Relaxed point defects in Li2SiTe3 (Cmc21)

Each is one defect in a periodic cell, named by the atoms that it adds and removes. Nearby atoms may have rearranged, and its site needn't be the most stable one. Unless it was free, the lattice is the bulk crystal's, which may come from another functional.

One Te vacancy (Li16Si8Te23, charge +2), loosely relaxed in r2SCAN:
47
Lattice="0 -7.7187 7.0087 0 -7.7187 -7.0087 13.2977 0 0" pbc="T T T"
Te 0.192 -8.951 -4.484
Te 11.481 -5.21 -4.474
Te 4.677 -9.188 -4.356
Te 8.854 -9.201 -4.179
Si 6.733 -10.34 -3.604
Li 8.938 -6.481 -3.582
Li 4.925 -6.633 -3.458
Li 11.2 -10.491 -3.433
Li 2.426 -10.387 -3.35
Si 12.652 -6.934 -3.358
Li 2.176 -12.674 -1.149
Te 6.584 -10.398 -0.999
Te 6.685 -2.617 -0.996
Te 13.206 -14.318 -0.949
Te 8.535 -14.036 -0.912
Te 13.056 -6.616 -0.922
Te 8.582 -6.276 -0.859
Te 4.416 -6.074 -0.863
Te 11.186 -10.22 -0.705
Te 1.971 -2.491 -0.744
Te 2.13 -10.004 -0.633
Te 11.063 -2.384 -0.644
Te 4.424 -13.961 -0.476
Li 10.909 -12.925 -0.267
Si 6.57 -12.793 -0.088
Si 6.56 -5.035 -0.145
Si 13.193 -1.304 -0.142
Li 4.431 -1.244 -0.079
Si 13.241 -9.075 -0.016
Li 8.786 -8.912 -0.01
Li 4.528 -8.694 -0.048
Li 10.846 -5.036 0.052
Li 2.108 -5.046 0.203
Li 8.741 -1.091 0.156
Te 6.827 -12.665 2.501
Te 6.661 -5.02 2.479
Te 0.007 -8.949 2.597
Te 8.918 -9.196 2.7
Te 4.803 -9.031 2.659
Te 11.246 -5.359 2.724
Te 2.124 -5.391 2.915
Si 6.815 -10.258 3.403
Li 8.832 -6.559 3.369
Si 13.274 -6.532 3.459
Li 2.442 -9.952 3.556
Li 11.125 -10.38 3.703
Li 4.595 -6.533 3.797

One Te vacancy (Li16Si8Te23, charge -2), relaxed in r2SCAN:
47
Lattice="0 -7.7187 7.0087 0 -7.7187 -7.0087 13.2977 0 0" pbc="T T T"
Te 13.285 -8.944 -4.542
Te 11.245 -5.406 -4.356
Te 4.446 -9.173 -4.097
Te 8.656 -9.055 -4.084
Si 0.265 -6.35 -3.964
Li 8.747 -6.325 -3.569
Si 6.59 -10.326 -3.513
Li 11.048 -10.347 -3.515
Li 5.283 -6.707 -3.384
Li 2.109 -10.441 -3.274
Te 0.146 -6.656 -1.193
Te 6.597 -10.602 -0.958
Te 13.179 -14.329 -0.948
Te 4.551 -6.089 -0.879
Te 2.045 -2.501 -0.884
Te 4.277 -14.095 -0.802
Te 11.2 -10.114 -0.769
Te 8.644 -6.153 -0.827
Te 11.188 -2.512 -0.778
Te 6.661 -2.374 -0.586
Te 2.066 -10.308 -0.497
Si 6.557 -13.158 -0.229
Li 11.21 -5.212 -0.155
Si -0.001 -8.978 -0.113
Si 6.613 -4.882 -0.085
Si 13.268 -1.37 -0.109
Li 10.824 -12.826 -0.041
Li 4.515 -8.859 -0.015
Li 8.727 -8.904 0.017
Li 2.127 -5.115 0
Li 4.286 -1.229 0.175
Li 8.981 -1.148 0.207
Li 2.048 -12.961 0.346
Te 6.696 -12.629 2.242
Te 13.248 -8.844 2.544
Te 6.599 -4.986 2.509
Te 11.247 -5.264 2.639
Te 8.831 -9.202 2.73
Te 4.844 -8.987 2.708
Te 2.056 -5.294 2.724
Li 8.861 -6.565 3.203
Si 13.272 -6.432 3.419
Li 11.08 -10.484 3.468
Li 2.423 -9.678 3.496
Li 4.414 -6.482 3.537
Si 6.771 -10.37 3.681
Te 8.651 -6.48 5.884

One Te vacancy (Li16Si8Te23, charge +1, atomic moments summing to 0.5 μB), relaxed in r2SCAN:
47
Lattice="0 -7.7187 7.0087 0 -7.7187 -7.0087 13.2977 0 0" pbc="T T T"
Te 0.368 -8.808 -4.566
Te 11.54 -5.201 -4.43
Te 4.621 -9.237 -4.314
Te 8.819 -9.136 -4.167
Li 11.365 -10.358 -3.605
Si 6.726 -10.335 -3.607
Li 9.023 -6.348 -3.626
Li 4.871 -6.654 -3.483
Li 2.317 -10.425 -3.277
Si 12.063 -7.274 -3.234
Li 2.132 -12.749 -1.163
Te 6.615 -10.403 -0.995
Te 13.243 -6.636 -1.024
Te 6.703 -2.611 -0.99
Te 13.13 -14.322 -0.947
Te 8.566 -14.031 -0.864
Te 8.68 -6.238 -0.862
Te 11.223 -10.144 -0.837
Te 4.503 -6.111 -0.849
Te 2.016 -2.449 -0.829
Te 11.123 -2.453 -0.618
Te 4.446 -13.976 -0.492
Te 2.109 -10.102 -0.523
Si 6.581 -12.799 -0.08
Li 10.882 -12.818 -0.115
Li 4.499 -8.755 -0.054
Si 6.637 -5.042 -0.149
Si 13.233 -1.309 -0.096
Si 13.247 -8.996 -0.018
Li 8.839 -8.897 -0.048
Li 4.436 -1.26 -0.042
Li 11.079 -5.133 0.054
Li 8.823 -1.129 0.142
Li 2.196 -4.978 0.191
Te 6.786 -12.659 2.518
Te 6.679 -5.022 2.484
Te 13.191 -8.939 2.593
Te 8.884 -9.169 2.684
Te 4.767 -9.016 2.677
Te 11.195 -5.296 2.753
Te 2.067 -5.405 2.915
Si 6.787 -10.238 3.398
Li 8.836 -6.543 3.421
Li 2.345 -9.965 3.46
Si 13.195 -6.529 3.475
Li 11.033 -10.46 3.716
Li 4.549 -6.507 3.776

One Li vacancy (Li15Si8Te24, charge -1), relaxed in r2SCAN:
47
Lattice="0 -7.7187 7.0087 0 -7.7187 -7.0087 13.2977 0 0" pbc="T T T"
Te 0.034 -8.903 -4.476
Te 6.586 -5.045 -4.474
Te 4.579 -9.169 -4.29
Te 8.736 -9.193 -4.257
Te 2.078 -5.317 -4.317
Te 11.23 -5.369 -4.232
Li 2.21 -10.51 -3.574
Si 6.644 -10.332 -3.598
Li 11.139 -10.431 -3.518
Si 0.036 -6.498 -3.544
Li 8.821 -6.534 -3.489
Li 4.387 -6.538 -3.371
Te 0.036 -14.265 -0.988
Te 6.61 -10.388 -0.971
Te 0.314 -6.514 -0.955
Te 6.668 -2.652 -0.983
Te 4.556 -13.99 -0.823
Te 2.099 -10.144 -0.813
Te 11.246 -10.031 -0.792
Te 8.757 -6.211 -0.768
Te 8.734 -13.912 -0.745
Te 4.477 -6.066 -0.676
Te 1.995 -2.591 -0.667
Te 11.194 -2.354 -0.744
Si 6.61 -12.82 -0.096
Si 0.058 -8.928 -0.105
Si 6.649 -5.094 -0.111
Si 0.029 -1.26 -0.097
Li 2.198 -12.76 -0.006
Li 11.16 -12.706 0.046
Li 8.835 -8.874 -0.019
Li 4.406 -8.78 -0.038
Li 11.3 -5.055 -0.027
Li 4.354 -1.256 -0.049
Li 8.84 -1.138 0.02
Te 0.005 -8.935 2.529
Te 1.998 -5.403 2.494
Te 6.665 -5.025 2.533
Te 4.546 -9.182 2.717
Te 8.72 -9.213 2.708
Te 11.196 -5.381 2.719
Si 6.624 -10.327 3.407
Si 0.012 -6.496 3.395
Li 4.374 -6.474 3.422
Li 11.107 -10.427 3.54
Li 8.833 -6.556 3.533
Li 2.195 -10.419 3.618

One Si vacancy (Li16Si7Te24, charge -4), loosely relaxed in r2SCAN:
47
Lattice="0 -7.7187 7.0087 0 -7.7187 -7.0087 13.2977 0 0" pbc="T T T"
Te 0.022 -8.885 -4.561
Te 4.523 -9.151 -4.219
Te 8.773 -9.099 -4.199
Te 11.281 -5.382 -4.199
Te 1.975 -5.263 -4.007
Li 4.351 -6.341 -3.809
Li 8.895 -6.303 -3.694
Si 6.66 -10.243 -3.602
Li 1.993 -10.453 -3.49
Li 11.308 -10.43 -3.533
Te 0.087 -6.786 -1.076
Te 6.635 -10.342 -0.956
Te 4.511 -6.132 -0.997
Te 6.67 -2.621 -0.978
Te 13.268 -14.384 -0.941
Te 8.75 -6.18 -0.915
Te 8.701 -13.951 -0.813
Te 2.122 -2.452 -0.812
Te 11.216 -2.515 -0.811
Te 4.515 -13.929 -0.715
Te 2.036 -10.273 -0.696
Te 11.242 -10.21 -0.746
Si 6.628 -5.136 -0.196
Si 6.632 -12.791 -0.112
Li 8.939 -8.861 -0.076
Li 4.319 -8.827 -0.117
Li 11.36 -5.198 -0.115
Li 2.007 -5.127 -0.064
Si 0 -8.965 0.015
Si 0.008 -1.416 0.017
Li 4.392 -1.204 0.059
Li 8.968 -1.203 0.067
Li 11.073 -12.754 0.249
Li 2.15 -12.768 0.408
Te 6.635 -12.634 2.484
Te 6.625 -4.95 2.47
Te 8.752 -9.066 2.712
Te 13.287 -9.052 2.662
Te 4.618 -9.003 2.687
Te 2.056 -5.426 2.705
Te 11.253 -5.42 2.668
Si 6.665 -10.195 3.396
Li 11.001 -10.574 3.453
Li 2.329 -10.428 3.457
Si 13.294 -6.619 3.48
Li 8.821 -6.422 3.474
Li 4.459 -6.41 3.578

One Si vacancy (Li16Si7Te24, charge -3, atomic moments summing to 0.5 μB), relaxed in r2SCAN:
47
Lattice="0 -7.7187 7.0087 0 -7.7187 -7.0087 13.2977 0 0" pbc="T T T"
Te 0.006 -8.868 -4.547
Te 6.654 -5.011 -4.462
Te 11.58 -5.214 -4.318
Te 4.522 -9.156 -4.238
Te 8.771 -9.153 -4.239
Te 1.692 -5.182 -4.236
Li 4.129 -6.35 -3.693
Si 6.648 -10.261 -3.638
Li 9.17 -6.353 -3.648
Li 1.986 -10.421 -3.52
Li 11.311 -10.417 -3.539
Te 6.645 -10.379 -0.994
Te 0.025 -6.668 -1.009
Te 6.657 -2.637 -1.002
Te 4.532 -6.188 -0.874
Te 8.741 -6.204 -0.851
Te 2.024 -10.18 -0.754
Te 11.248 -10.137 -0.774
Te 2.118 -2.49 -0.804
Te 11.208 -2.522 -0.801
Te 8.72 -13.958 -0.741
Te 4.536 -13.94 -0.698
Si 6.635 -5.103 -0.181
Si 6.64 -12.803 -0.072
Li 4.353 -8.885 -0.093
Li 8.917 -8.887 -0.063
Si 13.295 -8.891 -0.007
Li 11.303 -5.169 0.011
Li 2.018 -5.134 0.029
Si 0.008 -1.437 0.031
Li 4.385 -1.208 0.037
Li 8.944 -1.22 0.031
Li 11.181 -12.733 0.096
Li 2.075 -12.742 0.18
Te 6.634 -4.991 2.479
Te 13.296 -9.035 2.635
Te 4.601 -9.098 2.684
Te 8.735 -9.115 2.706
Te 11.227 -5.394 2.747
Te 2.078 -5.395 2.764
Si 6.66 -10.27 3.37
Li 11.066 -10.467 3.497
Li 2.253 -10.419 3.49
Si 0.001 -6.603 3.452
Li 8.832 -6.475 3.53
Li 4.453 -6.482 3.58
Te 13.291 -6.693 6.04

One interstitial Te atom (Li16Si8Te25, charge -2), loosely relaxed in r2SCAN:
49
Lattice="0 -7.7187 7.0087 0 -7.7187 -7.0087 13.2977 0 0" pbc="T T T"
Te 4.455 -8.914 -4.382
Te 0.033 -8.826 -4.316
Te 8.726 -8.816 -4.236
Te 2.149 -5.271 -4.204
Te 11.328 -5.277 -4.118
Te 6.374 -5.111 -3.914
Si 6.588 -9.975 -3.766
Li 2.286 -10.301 -3.371
Si 0.09 -6.373 -3.428
Li 11.015 -10.159 -3.322
Li 8.787 -6.212 -3.279
Li 4.284 -6.5 -3.083
Te 6.568 -10.453 -1.257
Te 13.088 -14.154 -0.84
Si 6.897 -13.026 -0.848
Te 0.032 -6.431 -0.798
Te 6.86 -2.573 -0.815
Te 1.962 -2.329 -0.705
Te 11.558 -10.306 -0.595
Te 2.285 -9.896 -0.636
Te 11.061 -2.179 -0.561
Te 8.609 -6.457 -0.502
Te 4.564 -13.796 -0.425
Te 4.447 -6.224 -0.444
Si 6.586 -5.006 -0.089
Li 10.956 -4.968 -0.064
Li 4.491 -1.093 -0.142
Li 8.93 -9.748 -0.026
Si 0.138 -8.862 0.02
Li 2.086 -12.557 0.054
Si 13.23 -1.15 0.059
Li 8.915 -0.354 0.122
Li 4.7 -8.875 0.259
Li 2.165 -4.905 0.314
Te 9.01 -12.919 0.496
Li 9.029 -6.774 2.256
Te 6.685 -4.657 2.444
Te 8.827 -9.62 2.675
Te 0.032 -8.799 2.656
Te 11.376 -5.162 2.769
Te 4.654 -9.135 2.948
Te 2.27 -5.304 3.014
Si 6.653 -10.493 3.623
Li 2.249 -10.335 3.558
Si 0.129 -6.384 3.564
Li 11.218 -10.404 3.749
Li 4.837 -6.549 3.858
Te 7.81 -7.141 4.664
Li 10.302 -5.99 5.248

Te in place of one Li atom (Li15Si8Te25, charge +1), loosely relaxed in r2SCAN:
48
Lattice="0 -7.7187 7.0087 0 -7.7187 -7.0087 13.2977 0 0" pbc="T T T"
Te 13.265 -9.02 -4.585
Te 6.728 -5.035 -4.453
Te 2.023 -5.425 -4.423
Te 8.715 -9.197 -4.341
Te 11.188 -5.461 -4.288
Te 4.569 -9.03 -4.051
Si 13.286 -6.611 -3.67
Li 11.046 -10.457 -3.533
Si 6.65 -10.264 -3.536
Li 8.839 -6.611 -3.476
Li 4.418 -6.332 -3.522
Li 2.21 -10.338 -3.448
Te 0.259 -6.694 -1.113
Te 2.163 -1.832 -1.095
Te 12.978 -14.246 -1.031
Te 6.61 -2.627 -0.957
Te 6.646 -10.367 -0.923
Te 11.249 -2.526 -0.863
Te 8.726 -13.939 -0.828
Te 1.912 -10.337 -0.758
Te 11.037 -10.028 -0.839
Te 8.649 -6.271 -0.764
Te 4.595 -13.957 -0.704
Te 4.548 -6.187 -0.693
Li 11.292 -5.23 -0.292
Si 13.191 -9.034 -0.185
Si 13.215 -1.228 -0.182
Li 2.035 -12.975 -0.108
Si 6.674 -12.8 -0.075
Li 4.27 -9.093 -0.065
Li 8.911 -1.188 -0.085
Si 6.701 -4.995 -0.01
Li 10.928 -12.605 0.063
Li 8.755 -8.856 0.141
Li 4.52 -1.089 0.251
Te 2.76 -4.426 0.6
Te 0.006 -8.95 2.441
Te 11.32 -5.308 2.47
Te 6.62 -4.973 2.575
Te 4.57 -9.271 2.673
Te 8.749 -9.141 2.828
Te 2.206 -5.476 3.211
Li 2.168 -10.533 3.345
Li 11.124 -10.486 3.41
Si 6.676 -10.335 3.411
Si 13.202 -6.577 3.385
Li 8.928 -6.411 3.428
Li 4.716 -6.754 3.645

Te in place of one Li atom (Li15Si8Te25, charge -1), loosely relaxed in r2SCAN:
48
Lattice="0 -7.7187 7.0087 0 -7.7187 -7.0087 13.2977 0 0" pbc="T T T"
Te 2.056 -5.512 -4.564
Te 13.174 -8.945 -4.496
Te 6.662 -5.054 -4.471
Te 8.667 -9.25 -4.287
Te 4.515 -9.163 -4.248
Te 11.237 -5.358 -4.063
Li 11.008 -10.582 -3.578
Li 2.129 -10.483 -3.578
Si 6.566 -10.356 -3.596
Si 0.064 -6.556 -3.543
Li 8.83 -6.61 -3.456
Li 4.421 -6.493 -3.5
Te 12.716 -14.037 -1.014
Te 6.549 -10.42 -0.97
Te 0.445 -6.625 -0.984
Te 6.911 -2.771 -0.987
Te 11.118 -9.996 -0.889
Te 8.785 -13.862 -0.75
Te 1.964 -10.333 -0.82
Te 4.694 -6.375 -0.752
Te 4.633 -14.15 -0.699
Te 8.825 -6.342 -0.729
Te 3.043 -3.78 -0.725
Te 11.241 -2.453 -0.727
Li 1.995 -13.066 -0.312
Li 11.42 -5.177 -0.215
Si 6.627 -12.846 -0.097
Si 13.267 -9.008 -0.137
Si 6.761 -5.183 -0.081
Si 13.063 -0.943 -0.063
Li 8.751 -8.948 0.037
Li 4.587 -1.574 0.023
Li 8.948 -1.1 0.008
Li 4.258 -9.077 0.053
Li 10.841 -12.413 0.325
Te 0.122 -8.972 2.48
Te 11.127 -5.469 2.499
Te 6.553 -5.071 2.546
Te 1.933 -5.392 2.639
Te 8.767 -9.188 2.744
Te 4.592 -9.236 2.781
Si 6.699 -10.361 3.426
Si 13.187 -6.522 3.38
Li 11.205 -10.355 3.546
Li 8.793 -6.517 3.532
Li 4.288 -6.548 3.552
Li 2.454 -10.808 3.681
Te 1.963 -8.908 5.843

Te in place of one Li atom (Li15Si8Te25, charge +2, atomic moments summing to 0.6 μB), loosely relaxed in r2SCAN:
48
Lattice="0 -7.7187 7.0087 0 -7.7187 -7.0087 13.2977 0 0" pbc="T T T"
Te 13.277 -9.041 -4.544
Te 6.743 -5.028 -4.473
Te 2.06 -5.455 -4.381
Te 8.719 -9.201 -4.344
Te 11.216 -5.473 -4.299
Te 4.559 -9.047 -4.118
Li 11.045 -10.476 -3.564
Si 6.646 -10.255 -3.558
Si 0.007 -6.612 -3.648
Li 4.466 -6.366 -3.584
Li 8.857 -6.613 -3.5
Li 2.222 -10.338 -3.415
Te 0.217 -6.631 -1.074
Te 2.088 -2.036 -1.073
Te 13.101 -14.29 -1.032
Te 6.58 -2.634 -0.955
Te 6.645 -10.322 -0.941
Te 11.083 -10.003 -0.873
Te 8.726 -13.883 -0.834
Te 8.626 -6.29 -0.777
Te 11.168 -2.492 -0.831
Te 4.569 -13.876 -0.739
Te 1.949 -10.282 -0.731
Te 4.571 -6.221 -0.736
Li 11.221 -5.205 -0.297
Si 13.215 -9 -0.177
Si 6.677 -12.744 -0.087
Si 13.166 -1.273 -0.132
Li 8.837 -1.122 -0.069
Li 2.062 -12.904 -0.047
Li 10.991 -12.598 0.05
Li 4.297 -9.063 -0.025
Si 6.704 -4.994 -0.011
Li 8.787 -8.873 0.173
Li 4.473 -1.05 0.173
Te 2.94 -4.416 0.653
Te 13.264 -8.979 2.444
Te 11.295 -5.337 2.482
Te 6.607 -4.975 2.571
Te 4.561 -9.272 2.7
Te 8.746 -9.145 2.859
Li 2.165 -10.544 3.25
Te 2.172 -5.498 3.187
Li 11.09 -10.525 3.444
Si 6.672 -10.342 3.421
Si 13.164 -6.618 3.375
Li 8.885 -6.426 3.44
Li 4.716 -6.758 3.624

Li in place of one Te atom (Li17Si8Te23, charge +1), relaxed in r2SCAN:
48
Lattice="0 -7.7187 7.0087 0 -7.7187 -7.0087 13.2977 0 0" pbc="T T T"
Li 3.231 -6.038 -4.775
Te 13.289 -8.899 -4.514
Te 6.194 -4.931 -4.415
Te 11.52 -5.273 -4.314
Te 4.433 -9.111 -4.112
Te 8.525 -9.018 -4.141
Si 0.455 -6.382 -3.812
Li 8.928 -6.132 -3.772
Li 11.009 -10.35 -3.704
Si 6.514 -10.34 -3.573
Li 2.071 -10.314 -3.239
Li 6.408 -7.352 -2.653
Li 2.02 -12.803 -1.309
Te 0.168 -6.585 -1.098
Te 13.018 -14.325 -0.967
Te 4.481 -6.126 -0.951
Te 6.492 -10.433 -0.948
Te 11.194 -10.032 -0.941
Te 8.559 -6.27 -0.913
Te 6.607 -2.605 -0.922
Te 2.001 -2.44 -0.929
Te 8.579 -13.922 -0.658
Te 11.119 -2.471 -0.633
Te 4.348 -14.063 -0.487
Te 2.042 -10.252 -0.417
Li 11.159 -5.221 -0.158
Si 13.25 -8.933 -0.132
Li 4.338 -8.777 -0.065
Si 6.547 -5.046 -0.115
Si 13.241 -1.325 -0.08
Si 6.476 -12.821 0.011
Li 8.802 -8.943 -0.005
Li 10.966 -12.58 0.068
Li 2.147 -5.013 0.126
Li 4.313 -1.355 0.13
Li 8.821 -1.133 0.123
Te 13.126 -8.85 2.505
Te 6.566 -5.02 2.521
Te 11.045 -5.341 2.638
Te 8.8 -9.341 2.73
Te 4.724 -8.884 2.681
Te 1.936 -5.288 2.881
Li 2.261 -9.791 3.389
Si 13.083 -6.476 3.431
Si 6.63 -10.239 3.461
Li 8.781 -6.649 3.586
Li 11.144 -10.492 3.676
Li 4.357 -6.406 3.736

Li in place of one Te atom (Li17Si8Te23, charge +3), loosely relaxed in r2SCAN:
48
Lattice="0 -7.7187 7.0087 0 -7.7187 -7.0087 13.2977 0 0" pbc="T T T"
Li 4.251 -6.328 -4.568
Te 0.138 -8.925 -4.494
Te 11.647 -5.061 -4.51
Te 4.513 -9.122 -4.239
Te 8.626 -9.005 -4.15
Li 9.064 -6.099 -3.693
Si 6.599 -10.33 -3.629
Li 11.038 -10.395 -3.542
Si 12.668 -6.88 -3.378
Li 2.275 -10.359 -3.198
Li 6.484 -7.38 -2.65
Li 2.031 -12.733 -1.233
Te 4.421 -6.111 -1.124
Te 13.068 -14.316 -0.974
Te 6.497 -10.406 -1.014
Te 6.578 -2.571 -0.996
Te 8.459 -14.02 -0.921
Te 13.118 -6.614 -0.948
Te 8.504 -6.258 -0.916
Te 11.11 -10.159 -0.792
Te 1.902 -2.47 -0.82
Te 2.035 -10.137 -0.465
Te 10.989 -2.412 -0.548
Te 4.317 -13.95 -0.421
Li 10.817 -12.843 -0.273
Si 6.463 -5.002 -0.215
Si 13.131 -1.298 -0.155
Si 6.508 -12.791 -0.083
Li 4.37 -8.703 -0.109
Si 13.164 -9.069 -0.021
Li 8.739 -8.917 0.005
Li 10.881 -5.102 0.021
Li 4.302 -1.267 -0.005
Li 2.181 -5.043 0.133
Li 8.669 -1.073 0.145
Te 6.508 -4.994 2.417
Te 6.672 -12.621 2.505
Te 4.802 -8.877 2.606
Te 13.178 -8.881 2.587
Te 8.887 -9.249 2.707
Te 11.063 -5.319 2.723
Te 1.955 -5.31 2.882
Li 8.676 -6.591 3.346
Si 6.73 -10.183 3.404
Si 13.104 -6.475 3.432
Li 2.385 -9.677 3.516
Li 11.095 -10.345 3.804
Li 4.4 -6.438 3.803

Li in place of one Te atom (Li17Si8Te23, charge -1), loosely relaxed in r2SCAN:
48
Lattice="0 -7.7187 7.0087 0 -7.7187 -7.0087 13.2977 0 0" pbc="T T T"
Te 4.508 -9.453 -4.474
Te 13.294 -8.919 -4.51
Te 2.046 -5.371 -4.502
Te 11.239 -5.385 -4.519
Te 6.613 -5.136 -4.514
Te 8.74 -9.391 -4.411
Si 6.638 -10.494 -3.694
Li 8.969 -6.591 -3.658
Li 4.276 -6.632 -3.633
Si 13.286 -6.467 -3.452
Li 2.04 -10.377 -3.33
Li 11.213 -10.337 -3.322
Te 6.63 -10.481 -1.072
Te 6.63 -2.705 -1.044
Te 0.079 -14.458 -0.885
Te 8.772 -6.229 -0.853
Li 0.338 -5.668 -0.875
Te 1.914 -2.834 -0.861
Te 11.237 -2.637 -0.889
Te 4.509 -13.979 -0.805
Te 8.74 -13.98 -0.788
Te 4.494 -6.21 -0.819
Te 11.31 -9.757 -0.717
Te 2.004 -9.738 -0.747
Li 4.276 -1.286 -0.266
Li 2.142 -12.474 -0.162
Li 11.202 -12.535 -0.2
Si 6.642 -5.166 -0.211
Li 8.916 -1.248 -0.16
Si 6.624 -12.91 -0.133
Li 4.464 -8.887 -0.067
Li 8.828 -8.904 -0.094
Si 13.271 -1.45 -0.05
Si 0.004 -8.268 -0.029
Li 10.182 -4.46 0.777
Li 3.454 -4.202 0.944
Te 6.642 -5.197 2.448
Te 8.724 -9.302 2.634
Te 13.295 -8.937 2.598
Te 4.551 -9.283 2.655
Te 2.047 -5.346 2.975
Te 11.222 -5.349 3.088
Si 6.637 -10.413 3.343
Li 2.167 -10.534 3.395
Li 11.119 -10.547 3.373
Li 4.413 -6.673 3.5
Li 8.839 -6.705 3.52
Si 0.006 -6.636 3.565

Li in place of one Te atom (Li17Si8Te23, charge +2, atomic moments summing to 0.5 μB), relaxed in r2SCAN:
48
Lattice="0 -7.7187 7.0087 0 -7.7187 -7.0087 13.2977 0 0" pbc="T T T"
Te 0.406 -8.706 -4.61
Te 11.698 -5.053 -4.479
Li 4.277 -6.286 -4.415
Te 4.511 -9.121 -4.195
Te 8.639 -9.014 -4.119
Li 11.317 -10.266 -3.714
Li 9.176 -6.031 -3.701
Si 6.603 -10.333 -3.626
Si 12.092 -7.177 -3.303
Li 2.199 -10.435 -3.227
Li 6.575 -7.386 -2.629
Li 1.982 -12.772 -1.224
Te 4.472 -6.118 -1.119
Te 12.998 -14.321 -1
Te 6.502 -10.41 -1.003
Te 13.211 -6.635 -1.048
Te 6.595 -2.55 -0.987
Te 8.467 -14.014 -0.892
Te 11.123 -10.106 -0.931
Te 8.562 -6.22 -0.912
Te 1.944 -2.441 -0.883
Te 1.989 -10.161 -0.459
Te 11.039 -2.437 -0.529
Te 4.312 -13.935 -0.351
Si 6.506 -4.988 -0.214
Si 6.514 -12.79 -0.056
Li 10.785 -12.747 -0.126
Li 4.334 -8.734 -0.121
Si 13.177 -1.291 -0.118
Si 13.136 -8.999 -0.042
Li 8.771 -8.918 -0.034
Li 11.052 -5.149 0.015
Li 4.301 -1.266 0.038
Li 2.17 -5.011 0.111
Li 8.735 -1.086 0.162
Te 6.484 -4.999 2.42
Te 6.73 -12.613 2.531
Te 4.694 -8.954 2.625
Te 13.04 -8.906 2.566
Te 8.816 -9.15 2.702
Te 11.083 -5.238 2.719
Te 1.971 -5.4 2.872
Si 6.693 -10.163 3.401
Li 2.228 -9.836 3.41
Li 8.713 -6.489 3.366
Si 13.072 -6.497 3.424
Li 10.947 -10.43 3.797
Li 4.373 -6.521 3.859

Li in place of one Si atom (Li17Si7Te24, charge -2, atomic moments summing to 0.6 μB), relaxed in r2SCAN:
48
Lattice="0 -7.7187 7.0087 0 -7.7187 -7.0087 13.2977 0 0" pbc="T T T"
Te 13.295 -9.122 -4.644
Te 11.014 -5.287 -4.364
Te 6.639 -4.948 -4.442
Te 4.555 -9.177 -4.263
Te 8.756 -9.167 -4.229
Te 2.26 -5.277 -4.2
Li 13.271 -6.589 -3.834
Si 6.654 -10.302 -3.608
Li 11.193 -10.458 -3.516
Li 2.111 -10.435 -3.526
Li 4.492 -6.488 -3.485
Li 8.826 -6.461 -3.513
Te 6.64 -10.388 -0.969
Te 0.038 -6.522 -1.011
Te 6.651 -2.642 -0.962
Te 2.084 -2.499 -0.953
Te 13.293 -14.397 -0.939
Te 11.188 -2.497 -0.936
Te 2.052 -10.075 -0.782
Te 11.251 -10.053 -0.777
Te 4.558 -6.207 -0.755
Te 8.738 -6.208 -0.767
Te 8.675 -13.968 -0.733
Te 4.488 -13.92 -0.637
Si 0.008 -8.816 -0.086
Si 6.65 -5.096 -0.089
Si 13.285 -1.452 -0.111
Si 6.614 -12.801 -0.044
Li 11.15 -12.721 0.019
Li 4.42 -8.881 -0.021
Li 8.87 -8.881 -0.027
Li 11.227 -5.081 0.038
Li 4.358 -1.223 -0.007
Li 8.933 -1.218 0.033
Li 2.099 -5.065 0.07
Li 2.053 -12.636 0.167
Te 0.007 -8.946 2.543
Te 6.641 -5.012 2.548
Te 8.722 -9.073 2.72
Te 4.638 -9.025 2.73
Te 2.101 -5.399 2.788
Te 11.224 -5.416 2.772
Li 11.03 -10.465 3.338
Li 2.32 -10.389 3.3
Si 6.671 -10.241 3.415
Si 0.017 -6.559 3.481
Li 8.822 -6.486 3.564
Li 4.468 -6.461 3.654

Si in place of one Li atom (Li15Si9Te24, charge +3), relaxed in r2SCAN:
48
Lattice="0 -7.7187 7.0087 0 -7.7187 -7.0087 13.2977 0 0" pbc="T T T"
Te 0.004 -8.926 -4.481
Te 6.657 -5.015 -4.49
Te 8.785 -9.209 -4.266
Te 4.608 -9.148 -4.265
Te 2.16 -5.359 -4.343
Te 11.25 -5.367 -4.277
Si 0.07 -6.442 -3.729
Li 2.249 -10.311 -3.568
Si 6.686 -10.274 -3.551
Li 8.813 -6.556 -3.622
Li 4.499 -6.527 -3.574
Li 11.117 -10.463 -3.525
Te 6.645 -2.583 -0.959
Te 6.665 -10.326 -0.945
Te 2.15 -10.079 -0.864
Te 0.045 -6.472 -0.912
Te 8.262 -6.375 -0.89
Te 4.58 -13.893 -0.817
Te 11.246 -9.852 -0.85
Te 11.141 -2.447 -0.785
Te 8.779 -13.835 -0.744
Te 4.322 -6.121 -0.738
Te 2.079 -2.68 -0.705
Si 6.661 -12.746 -0.099
Li 11.222 -12.622 -0.072
Si 0.105 -9.001 -0.067
Si 13.207 -1.389 -0.065
Li 2.282 -12.674 -0.017
Li 10.758 -5.136 -0.026
Si 6.518 -4.912 0.02
Li 8.843 -1.037 0.044
Li 4.46 -8.92 0.068
Li 8.81 -8.894 0.148
Si 2.093 -5.132 0.088
Li 4.549 -1.075 0.052
Te 0.083 -9.032 2.527
Te 2.095 -5.377 2.644
Te 6.676 -4.987 2.575
Te 11.215 -5.418 2.714
Te 4.556 -9.196 2.762
Te 8.739 -9.182 2.82
Si 13.228 -6.641 3.347
Si 6.652 -10.337 3.419
Li 2.295 -10.501 3.49
Li 11.091 -10.438 3.478
Li 4.628 -6.598 3.522
Li 8.817 -6.572 3.581
Te 0.259 -6.731 5.931
